Relaxed structures from a DFT study of CN adsorbed on Ru(0001) precovered with 5.9 N per nm²

They can include metastable forms and reference structures, such as a clean host or a free molecule. Learned potentials proposed many of the starting structures, and made any amorphous part.

A slab (CN7Ru64), relaxed in rev-vdW-DF2 with the first 32 atoms held:
72
Lattice="10.8425 0 0 -5.4212 9.3898 0 0 0 22.5" pbc="T T F"
Ru 0 1.565 6
Ru 2.711 1.565 6
Ru 5.421 1.565 6
Ru 8.132 1.565 6
Ru -1.355 3.912 6
Ru 1.355 3.912 6
Ru 4.066 3.912 6
Ru 6.777 3.912 6
Ru -2.711 6.26 6
Ru 0 6.26 6
Ru 2.711 6.26 6
Ru 5.421 6.26 6
Ru -4.066 8.607 6
Ru -1.355 8.607 6
Ru 1.355 8.607 6
Ru 4.066 8.607 6
Ru 1.355 0.783 8.138
Ru 4.066 0.783 8.138
Ru 6.777 0.783 8.138
Ru 9.487 0.783 8.138
Ru 0 3.13 8.138
Ru 2.711 3.13 8.138
Ru 5.421 3.13 8.138
Ru 8.132 3.13 8.138
Ru -1.355 5.477 8.138
Ru 1.355 5.477 8.138
Ru 4.066 5.477 8.138
Ru 6.777 5.477 8.138
Ru -2.711 7.825 8.138
Ru 0 7.825 8.138
Ru 2.711 7.825 8.138
Ru 5.421 7.825 8.138
Ru 2.709 6.248 10.246
Ru 0 1.543 10.251
Ru 2.704 1.542 10.28
Ru 5.426 1.55 10.295
Ru 8.141 1.551 10.255
Ru -1.351 3.888 10.288
Ru 1.349 3.93 10.284
Ru 4.07 3.941 10.269
Ru 6.793 3.943 10.271
Ru 5.419 6.235 10.271
Ru -2.723 6.258 10.263
Ru 0.003 6.258 10.294
Ru -4.045 8.599 10.298
Ru -1.363 8.615 10.261
Ru 1.355 8.617 10.27
Ru 4.062 8.617 10.308
Ru 2.726 3.116 12.319
Ru 5.409 3.156 12.332
Ru 1.367 0.751 12.401
Ru 6.768 0.754 12.39
Ru 4.039 0.851 12.446
Ru 0.03 3.193 12.385
Ru 8.099 3.163 12.375
Ru -1.304 5.401 12.399
Ru 1.273 5.459 12.399
Ru 0.049 7.84 12.385
Ru 2.669 7.857 12.388
Ru 5.433 7.854 12.394
Ru 9.483 0.759 12.471
Ru 6.785 5.446 12.452
Ru 4.03 5.463 12.466
Ru -2.708 7.843 12.482
N 0.085 1.604 13.479
N 8.041 1.609 13.488
N -2.616 6.158 13.519
N 2.583 6.312 13.488
N 5.408 6.346 13.506
N -1.246 8.621 13.492
C 4.321 2.615 13.891
N 3.278 2.147 14.334

A slab (CN7Ru64), relaxed in rev-vdW-DF2 with the first 32 atoms held:
72
Lattice="10.8425 0 0 -5.4212 9.3898 0 0 0 22.5" pbc="T T F"
Ru 0 1.565 6
Ru 2.711 1.565 6
Ru 5.421 1.565 6
Ru 8.132 1.565 6
Ru -1.355 3.912 6
Ru 1.355 3.912 6
Ru 4.066 3.912 6
Ru 6.777 3.912 6
Ru -2.711 6.26 6
Ru 0 6.26 6
Ru 2.711 6.26 6
Ru 5.421 6.26 6
Ru -4.066 8.607 6
Ru -1.355 8.607 6
Ru 1.355 8.607 6
Ru 4.066 8.607 6
Ru 1.355 0.783 8.138
Ru 4.066 0.783 8.138
Ru 6.777 0.783 8.138
Ru 9.487 0.783 8.138
Ru 0 3.13 8.138
Ru 2.711 3.13 8.138
Ru 5.421 3.13 8.138
Ru 8.132 3.13 8.138
Ru -1.355 5.477 8.138
Ru 1.355 5.477 8.138
Ru 4.066 5.477 8.138
Ru 6.777 5.477 8.138
Ru -2.711 7.825 8.138
Ru 0 7.825 8.138
Ru 2.711 7.825 8.138
Ru 5.421 7.825 8.138
Ru 6.782 3.917 10.217
Ru 0.013 1.554 10.252
Ru 2.69 1.552 10.267
Ru 5.441 1.575 10.289
Ru 8.117 1.571 10.273
Ru -1.356 3.907 10.286
Ru 1.35 3.922 10.3
Ru 4.087 3.919 10.29
Ru 5.421 6.245 10.274
Ru -2.709 6.26 10.287
Ru 0.015 6.267 10.252
Ru 2.705 6.26 10.255
Ru -4.062 8.62 10.255
Ru -1.352 8.6 10.301
Ru 1.356 8.601 10.255
Ru 4.066 8.607 10.308
Ru 4.025 0.807 12.328
Ru 2.708 3.083 12.328
Ru 6.793 0.805 12.389
Ru 9.428 0.802 12.387
Ru 8.152 3.115 12.386
Ru -0.013 3.169 12.379
Ru -1.376 5.462 12.38
Ru 4.099 5.476 12.391
Ru 6.773 5.5 12.386
Ru -2.68 7.792 12.382
Ru 5.408 7.768 12.385
Ru 1.365 0.791 12.47
Ru 5.407 3.123 12.474
Ru 1.354 5.427 12.478
Ru -0.045 7.848 12.475
Ru 2.753 7.85 12.479
N -0.101 1.627 13.476
N 6.87 3.961 13.482
N -0.106 6.198 13.526
N 2.832 6.191 13.532
N -4.056 8.488 13.473
N 1.356 8.74 13.536
C 4.223 2.446 13.893
N 3.25 1.885 14.367

A slab (CN7Ru64), relaxed in rev-vdW-DF2 with the first 32 atoms held:
72
Lattice="10.8425 0 0 -5.4212 9.3898 0 0 0 22.5" pbc="T T F"
Ru 0 1.565 6
Ru 2.711 1.565 6
Ru 5.421 1.565 6
Ru 8.132 1.565 6
Ru -1.355 3.912 6
Ru 1.355 3.912 6
Ru 4.066 3.912 6
Ru 6.777 3.912 6
Ru -2.711 6.26 6
Ru 0 6.26 6
Ru 2.711 6.26 6
Ru 5.421 6.26 6
Ru -4.066 8.607 6
Ru -1.355 8.607 6
Ru 1.355 8.607 6
Ru 4.066 8.607 6
Ru 1.355 0.783 8.138
Ru 4.066 0.783 8.138
Ru 6.777 0.783 8.138
Ru 9.487 0.783 8.138
Ru 0 3.13 8.138
Ru 2.711 3.13 8.138
Ru 5.421 3.13 8.138
Ru 8.132 3.13 8.138
Ru -1.355 5.477 8.138
Ru 1.355 5.477 8.138
Ru 4.066 5.477 8.138
Ru 6.777 5.477 8.138
Ru -2.711 7.825 8.138
Ru 0 7.825 8.138
Ru 2.711 7.825 8.138
Ru 5.421 7.825 8.138
Ru 6.788 3.915 10.234
Ru -4.052 8.605 10.246
Ru 2.687 1.55 10.258
Ru 0.017 1.564 10.271
Ru 5.449 1.572 10.292
Ru 8.123 1.587 10.291
Ru -1.345 3.894 10.261
Ru 1.337 3.909 10.298
Ru 4.086 3.919 10.296
Ru -2.705 6.259 10.292
Ru 0.021 6.273 10.289
Ru 2.717 6.269 10.26
Ru 5.41 6.254 10.267
Ru -1.364 8.599 10.285
Ru 1.371 8.612 10.251
Ru 4.057 8.604 10.308
Ru 4.015 0.801 12.321
Ru 2.687 3.064 12.326
Ru 6.791 0.799 12.403
Ru 9.437 0.78 12.398
Ru 1.332 5.434 12.387
Ru 4.093 5.48 12.39
Ru 6.736 5.51 12.382
Ru -1.317 5.553 12.396
Ru -2.648 7.762 12.392
Ru -0.075 7.819 12.388
Ru 5.401 7.769 12.382
Ru 1.375 0.758 12.464
Ru 0.019 3.148 12.453
Ru 5.387 3.111 12.464
Ru 8.108 3.124 12.481
Ru 2.73 7.836 12.476
N -0.082 1.498 13.506
N -1.307 4.035 13.52
N 6.743 4.014 13.517
N 2.719 6.149 13.487
N -4.053 8.45 13.475
N 1.262 8.663 13.494
C 4.206 2.43 13.89
N 3.25 1.868 14.39

A slab (CN7Ru64), relaxed in rev-vdW-DF2 with the first 32 atoms held:
72
Lattice="10.8425 0 0 -5.4212 9.3898 0 0 0 22.5" pbc="T T F"
Ru 0 1.565 6
Ru 2.711 1.565 6
Ru 5.421 1.565 6
Ru 8.132 1.565 6
Ru -1.355 3.912 6
Ru 1.355 3.912 6
Ru 4.066 3.912 6
Ru 6.777 3.912 6
Ru -2.711 6.26 6
Ru 0 6.26 6
Ru 2.711 6.26 6
Ru 5.421 6.26 6
Ru -4.066 8.607 6
Ru -1.355 8.607 6
Ru 1.355 8.607 6
Ru 4.066 8.607 6
Ru 1.355 0.783 8.138
Ru 4.066 0.783 8.138
Ru 6.777 0.783 8.138
Ru 9.487 0.783 8.138
Ru 0 3.13 8.138
Ru 2.711 3.13 8.138
Ru 5.421 3.13 8.138
Ru 8.132 3.13 8.138
Ru -1.355 5.477 8.138
Ru 1.355 5.477 8.138
Ru 4.066 5.477 8.138
Ru 6.777 5.477 8.138
Ru -2.711 7.825 8.138
Ru 0 7.825 8.138
Ru 2.711 7.825 8.138
Ru 5.421 7.825 8.138
Ru 6.787 3.923 10.249
Ru 5.415 6.245 10.247
Ru 5.431 1.544 10.283
Ru -0.001 1.572 10.257
Ru 2.7 1.563 10.27
Ru 8.141 1.572 10.287
Ru -1.343 3.904 10.251
Ru 1.334 3.911 10.3
Ru 4.083 3.924 10.28
Ru -2.703 6.258 10.29
Ru 0.008 6.279 10.301
Ru 2.728 6.25 10.259
Ru -4.056 8.61 10.282
Ru -1.353 8.611 10.254
Ru 1.352 8.608 10.255
Ru 4.054 8.586 10.3
Ru 2.716 3.108 12.326
Ru 9.464 0.729 12.39
Ru 1.361 0.752 12.38
Ru 3.991 0.842 12.442
Ru 6.826 0.853 12.408
Ru 5.458 3.083 12.366
Ru 8.053 3.138 12.395
Ru -1.349 5.507 12.393
Ru 1.323 5.451 12.392
Ru 6.812 5.455 12.373
Ru -2.745 7.809 12.385
Ru 5.443 7.844 12.383
Ru 0.008 3.142 12.468
Ru 4.078 5.454 12.454
Ru -0.015 7.828 12.466
Ru 2.706 7.826 12.454
N -0.004 1.449 13.481
N -1.451 3.971 13.485
N 2.64 6.164 13.52
N 5.531 6.299 13.479
N -1.459 8.584 13.497
N 1.403 8.742 13.531
C 4.306 2.6 13.895
N 3.243 2.187 14.345

A slab (CN7Ru64), relaxed in rev-vdW-DF2 with the first 32 atoms held:
72
Lattice="10.8425 0 0 -5.4212 9.3898 0 0 0 22.5" pbc="T T F"
Ru 0 1.565 6
Ru 2.711 1.565 6
Ru 5.421 1.565 6
Ru 8.132 1.565 6
Ru -1.355 3.912 6
Ru 1.355 3.912 6
Ru 4.066 3.912 6
Ru 6.777 3.912 6
Ru -2.711 6.26 6
Ru 0 6.26 6
Ru 2.711 6.26 6
Ru 5.421 6.26 6
Ru -4.066 8.607 6
Ru -1.355 8.607 6
Ru 1.355 8.607 6
Ru 4.066 8.607 6
Ru 1.355 0.783 8.138
Ru 4.066 0.783 8.138
Ru 6.777 0.783 8.138
Ru 9.487 0.783 8.138
Ru 0 3.13 8.138
Ru 2.711 3.13 8.138
Ru 5.421 3.13 8.138
Ru 8.132 3.13 8.138
Ru -1.355 5.477 8.138
Ru 1.355 5.477 8.138
Ru 4.066 5.477 8.138
Ru 6.777 5.477 8.138
Ru -2.711 7.825 8.138
Ru 0 7.825 8.138
Ru 2.711 7.825 8.138
Ru 5.421 7.825 8.138
Ru 8.133 1.556 10.248
Ru 0.01 6.255 10.243
Ru -4.075 8.603 10.241
Ru 0 1.548 10.283
Ru 2.712 1.569 10.295
Ru 5.442 1.557 10.254
Ru -1.339 3.922 10.284
Ru 1.358 3.928 10.253
Ru 4.056 3.926 10.276
Ru 6.786 3.901 10.285
Ru 2.703 6.243 10.299
Ru -2.717 6.26 10.282
Ru 5.43 6.272 10.253
Ru -1.343 8.603 10.273
Ru 1.346 8.627 10.297
Ru 4.092 8.6 10.302
Ru 2.673 7.813 12.349
Ru 1.363 0.809 12.387
Ru 4.041 0.765 12.376
Ru 9.513 0.786 12.434
Ru -0.014 3.083 12.39
Ru 2.739 3.121 12.383
Ru 5.387 3.171 12.38
Ru 8.18 3.205 12.393
Ru 4.05 5.446 12.379
Ru 6.821 5.403 12.388
Ru -1.437 5.484 12.399
Ru -2.655 7.835 12.379
Ru -0.013 7.852 12.384
Ru 6.763 0.766 12.466
Ru 1.374 5.491 12.473
Ru 5.419 7.834 12.555
N 5.314 1.62 13.478
N 8.187 1.663 13.492
N 1.364 3.806 13.482
N 5.431 6.047 13.51
N -0.093 6.326 13.488
N -3.885 8.685 13.514
C 4.015 8.471 13.913
N 3.069 8.113 14.579
